Relaxed structures: Fm-3m LiF(100) on R-3m SrCN2(01-12)

8 cells of LiF(100) on 3 of SrCN2(01-12), with [001] along [2-1-10]; the film is strained by +4.6% and −0.4% in the plane and −1.1% along its normal. The learned potential PET-MAD placed the film on the substrate, for up to three pairs of terminations. DFT then relaxed up to 6 Å on each side of the interface, with the rest of the substrate held and the rest of the film rigid, and the same atoms of each slab alone.

The interface (18 C, 72 F, 72 Li, 36 N and 18 Sr atoms), relaxed in r2SCAN+rVV10:
216
Lattice="3.9522 0 0 0 16.599 0 0 0 48" pbc="T T F"
N 0.002 2.302 6.795
N 0.002 7.835 6.795
N 0.002 13.368 6.795
C 0.003 1.136 7.148
C 0.003 6.669 7.148
C 0.003 12.202 7.148
Sr 1.979 3.843 7.192
Sr 1.979 9.376 7.192
Sr 1.979 14.909 7.192
N 0.003 5.491 7.532
N 0.003 11.024 7.532
N 0.003 16.557 7.532
N 1.975 3.756 9.756
N 1.975 9.289 9.756
N 1.975 14.822 9.756
C 1.975 2.625 10.231
Sr 0.001 5.396 10.192
C 1.975 8.158 10.231
Sr 0.001 10.929 10.192
C 1.975 13.691 10.231
Sr 0.001 16.462 10.192
N 1.976 1.496 10.711
N 1.976 7.029 10.711
N 1.976 12.562 10.711
N 0 5.188 12.825
N 0 10.721 12.825
N 0 16.254 12.825
Sr 1.976 1.298 13.333
C 0 4.065 13.333
Sr 1.976 6.832 13.333
C 0 9.598 13.333
Sr 1.976 12.364 13.333
C 0 15.131 13.333
N 0 2.942 13.842
N 0 8.475 13.842
N 0 14.008 13.842
N 1.976 1.066 15.943
N 1.976 6.599 15.943
N 1.976 12.132 15.943
Sr 0 2.71 16.451
C 1.976 5.476 16.451
Sr 0 8.243 16.451
C 1.976 11.009 16.451
Sr 0 13.776 16.451
C 1.976 16.543 16.451
N 1.976 4.354 16.96
N 1.976 9.887 16.96
N 1.976 15.42 16.96
N 3.952 8.019 19.042
N 3.951 2.489 19.066
N 3.951 13.579 19.087
Sr 1.975 4.152 19.55
C 3.951 6.9 19.547
Sr 1.976 9.648 19.539
C 3.952 12.423 19.505
C 3.951 1.373 19.577
Sr 1.975 15.198 19.611
N 3.951 11.27 19.924
N 3.951 0.256 20.093
N 3.951 5.782 20.056
N 1.974 4.069 22.123
N 1.975 9.499 22.189
N 1.974 15.174 22.329
Sr 3.951 11.164 22.511
C 1.975 13.944 22.473
C 1.974 2.925 22.572
Sr 3.95 5.669 22.637
C 1.974 8.344 22.619
N 1.975 12.733 22.6
Sr 3.95 0.184 22.663
N 1.974 1.797 23.044
N 1.974 7.202 23.057
Li 1.973 2.235 25.141
F 3.949 10.815 25.144
Li 1.973 6.776 25.189
F 1.973 4.376 25.337
F 3.949 6.559 25.292
Li 3.949 8.656 25.44
Li 1.973 14.858 25.426
F 3.949 14.921 25.38
F 1.973 0.24 25.501
F 3.949 2.274 25.471
F 1.973 8.778 25.493
Li 1.973 10.787 25.484
F 1.973 12.837 25.541
Li 3.949 12.908 25.498
Li 3.95 4.219 25.559
Li 3.949 0.319 25.71
Li 1.973 4.461 27.331
Li 3.949 6.527 27.304
F 1.973 6.574 27.337
F 1.973 2.38 27.448
Li 3.949 2.376 27.437
F 3.949 4.466 27.393
Li 1.973 8.63 27.396
F 3.949 8.689 27.38
F 1.973 10.755 27.404
Li 1.973 12.818 27.44
F 3.949 12.792 27.433
F 1.973 14.859 27.447
Li 1.973 0.349 27.472
F 3.949 0.305 27.516
Li 3.949 10.735 27.456
Li 3.949 14.852 27.457
Li 1.972 6.547 29.339
F 3.949 6.569 29.346
F 1.973 0.328 29.419
Li 3.949 0.342 29.432
Li 1.973 2.432 29.384
F 3.949 2.42 29.401
F 1.973 4.502 29.365
Li 3.949 4.493 29.372
F 1.973 8.644 29.367
Li 3.949 8.613 29.369
Li 1.972 10.712 29.392
F 3.949 10.717 29.385
F 1.973 12.784 29.399
Li 3.948 12.794 29.405
F 3.949 14.845 29.407
Li 1.972 14.866 29.404
Li 1.973 0.34 31.355
F 3.949 0.34 31.355
F 1.973 2.415 31.355
Li 3.949 2.415 31.355
Li 1.973 4.489 31.355
F 3.949 4.489 31.355
F 1.973 6.564 31.355
Li 3.949 6.564 31.355
Li 1.973 8.639 31.355
F 3.949 8.639 31.355
F 1.973 10.714 31.355
Li 3.949 10.714 31.355
Li 1.973 12.789 31.355
F 3.949 12.789 31.355
F 1.973 14.864 31.355
Li 3.949 14.864 31.355
F 1.973 0.34 33.317
Li 3.949 0.34 33.317
Li 1.973 2.415 33.317
F 3.949 2.415 33.317
F 1.973 4.489 33.317
Li 3.949 4.489 33.317
Li 1.973 6.564 33.317
F 3.949 6.564 33.317
F 1.973 8.639 33.317
Li 3.949 8.639 33.317
Li 1.973 10.714 33.317
F 3.949 10.714 33.317
F 1.973 12.789 33.317
Li 3.949 12.789 33.317
Li 1.973 14.864 33.317
F 3.949 14.864 33.317
Li 1.973 0.34 35.279
F 3.949 0.34 35.279
F 1.973 2.415 35.279
Li 3.949 2.415 35.279
Li 1.973 4.489 35.279
F 3.949 4.489 35.279
F 1.973 6.564 35.279
Li 3.949 6.564 35.279
Li 1.973 8.639 35.279
F 3.949 8.639 35.279
F 1.973 10.714 35.279
Li 3.949 10.714 35.279
Li 1.973 12.789 35.279
F 3.949 12.789 35.279
F 1.973 14.864 35.279
Li 3.949 14.864 35.279
F 1.973 0.34 37.242
Li 3.949 0.34 37.242
Li 1.973 2.415 37.242
F 3.949 2.415 37.242
F 1.973 4.489 37.242
Li 3.949 4.489 37.242
Li 1.973 6.564 37.242
F 3.949 6.564 37.242
F 1.973 8.639 37.242
Li 3.949 8.639 37.242
Li 1.973 10.714 37.242
F 3.949 10.714 37.242
F 1.973 12.789 37.242
Li 3.949 12.789 37.242
Li 1.973 14.864 37.242
F 3.949 14.864 37.242
Li 1.977 0.343 39.219
F 3.95 0.338 39.207
Li 0.001 2.418 39.219
F 1.974 2.413 39.207
Li 1.977 4.493 39.219
F 3.95 4.488 39.207
Li 0.001 6.568 39.219
F 1.974 6.563 39.207
Li 1.977 8.643 39.219
F 3.95 8.638 39.207
Li 0.001 10.718 39.219
F 1.974 10.713 39.207
Li 1.977 12.793 39.219
F 3.95 12.787 39.207
Li 0.001 14.867 39.219
F 1.974 14.862 39.207
Li 3.951 0.339 41.133
Li 1.975 2.414 41.133
Li 3.951 4.489 41.133
Li 1.975 6.563 41.133
Li 3.951 8.638 41.133
Li 1.975 10.713 41.133
Li 3.951 12.788 41.133
Li 1.975 14.863 41.133
F 1.975 0.34 41.212
F 3.952 2.414 41.212
F 1.975 4.489 41.212
F 3.952 6.564 41.212
F 1.975 8.639 41.212
F 3.952 10.714 41.212
F 1.975 12.789 41.212
F 3.952 14.864 41.212

The strained slab of Fm-3m LiF(100) alone (72 F and 72 Li atoms), relaxed in r2SCAN+rVV10:
144
Lattice="3.9522 0 0 0 16.599 0 0 0 28.8" pbc="T T F"
F 1.972 0.348 6.521
F 3.948 2.423 6.521
F 1.972 4.497 6.521
F 3.948 6.573 6.52
F 1.972 8.646 6.52
F 3.948 10.722 6.52
F 1.972 12.797 6.52
F 3.948 14.873 6.521
Li 3.948 0.345 6.58
Li 1.972 2.421 6.58
Li 3.948 4.492 6.58
Li 1.972 6.569 6.579
Li 3.949 8.642 6.58
Li 1.972 10.718 6.579
Li 3.948 12.794 6.579
Li 1.972 14.87 6.579
Li 1.972 0.347 8.498
F 3.948 0.348 8.511
F 1.972 2.423 8.512
Li 3.948 2.421 8.499
Li 1.972 4.498 8.499
F 3.948 4.498 8.511
F 1.972 6.572 8.511
Li 3.948 6.57 8.498
Li 1.972 8.646 8.498
F 3.948 8.647 8.512
F 1.972 10.722 8.511
Li 3.948 10.72 8.498
Li 1.972 12.795 8.498
F 3.948 12.797 8.511
F 1.972 14.872 8.511
Li 3.948 14.87 8.498
F 1.971 0.349 10.474
Li 3.948 0.347 10.476
Li 1.972 2.423 10.476
F 3.948 2.424 10.474
F 1.971 4.499 10.474
Li 3.948 4.498 10.476
Li 1.972 6.572 10.476
F 3.948 6.573 10.474
F 1.971 8.648 10.474
Li 3.948 8.647 10.476
Li 1.972 10.722 10.476
F 3.948 10.723 10.474
F 1.971 12.797 10.474
Li 3.948 12.797 10.476
Li 1.972 14.872 10.476
F 3.948 14.873 10.474
Li 1.971 0.349 12.442
F 3.947 0.349 12.442
F 1.971 2.424 12.442
Li 3.947 2.424 12.442
Li 1.971 4.499 12.442
F 3.947 4.499 12.442
F 1.971 6.574 12.442
Li 3.947 6.574 12.442
Li 1.971 8.649 12.442
F 3.947 8.649 12.442
F 1.971 10.724 12.442
Li 3.947 10.724 12.442
Li 1.971 12.799 12.442
F 3.947 12.799 12.442
F 1.971 14.873 12.442
Li 3.947 14.873 12.442
F 1.971 0.349 14.404
Li 3.947 0.349 14.404
Li 1.971 2.424 14.404
F 3.947 2.424 14.404
F 1.971 4.499 14.404
Li 3.947 4.499 14.404
Li 1.971 6.574 14.404
F 3.947 6.574 14.404
F 1.971 8.649 14.404
Li 3.947 8.649 14.404
Li 1.971 10.724 14.404
F 3.947 10.724 14.404
F 1.971 12.799 14.404
Li 3.947 12.799 14.404
Li 1.971 14.873 14.404
F 3.947 14.873 14.404
Li 1.971 0.349 16.366
F 3.947 0.349 16.366
F 1.971 2.424 16.366
Li 3.947 2.424 16.366
Li 1.971 4.499 16.366
F 3.947 4.499 16.366
F 1.971 6.574 16.366
Li 3.947 6.574 16.366
Li 1.971 8.649 16.366
F 3.947 8.649 16.366
F 1.971 10.724 16.366
Li 3.947 10.724 16.366
Li 1.971 12.799 16.366
F 3.947 12.799 16.366
F 1.971 14.873 16.366
Li 3.947 14.873 16.366
F 1.971 0.349 18.329
Li 3.947 0.349 18.329
Li 1.971 2.424 18.329
F 3.947 2.424 18.329
F 1.971 4.499 18.329
Li 3.947 4.499 18.329
Li 1.971 6.574 18.329
F 3.947 6.574 18.329
F 1.971 8.649 18.329
Li 3.947 8.649 18.329
Li 1.971 10.724 18.329
F 3.947 10.724 18.329
F 1.971 12.799 18.329
Li 3.947 12.799 18.329
Li 1.971 14.873 18.329
F 3.947 14.873 18.329
F 3.948 0.348 20.294
Li 1.975 0.353 20.306
F 1.972 2.423 20.294
Li 3.951 2.428 20.306
Li 1.975 4.503 20.306
F 3.948 4.497 20.294
F 1.972 6.572 20.294
Li 3.951 6.577 20.306
F 3.948 8.647 20.294
Li 1.975 8.652 20.306
F 1.972 10.722 20.294
Li 3.951 10.727 20.306
Li 1.975 12.802 20.306
F 3.948 12.797 20.294
F 1.972 14.872 20.294
Li 3.951 14.877 20.306
Li 3.949 0.348 22.219
Li 1.973 2.423 22.219
Li 3.949 4.498 22.219
Li 1.973 6.573 22.219
Li 3.949 8.648 22.219
Li 1.973 10.723 22.219
Li 3.949 12.798 22.219
Li 1.973 14.872 22.219
F 1.974 0.349 22.299
F 3.95 2.424 22.299
F 1.974 4.499 22.299
F 3.95 6.574 22.299
F 1.974 8.649 22.299
F 3.95 10.723 22.299
F 1.974 12.798 22.299
F 3.95 14.873 22.299
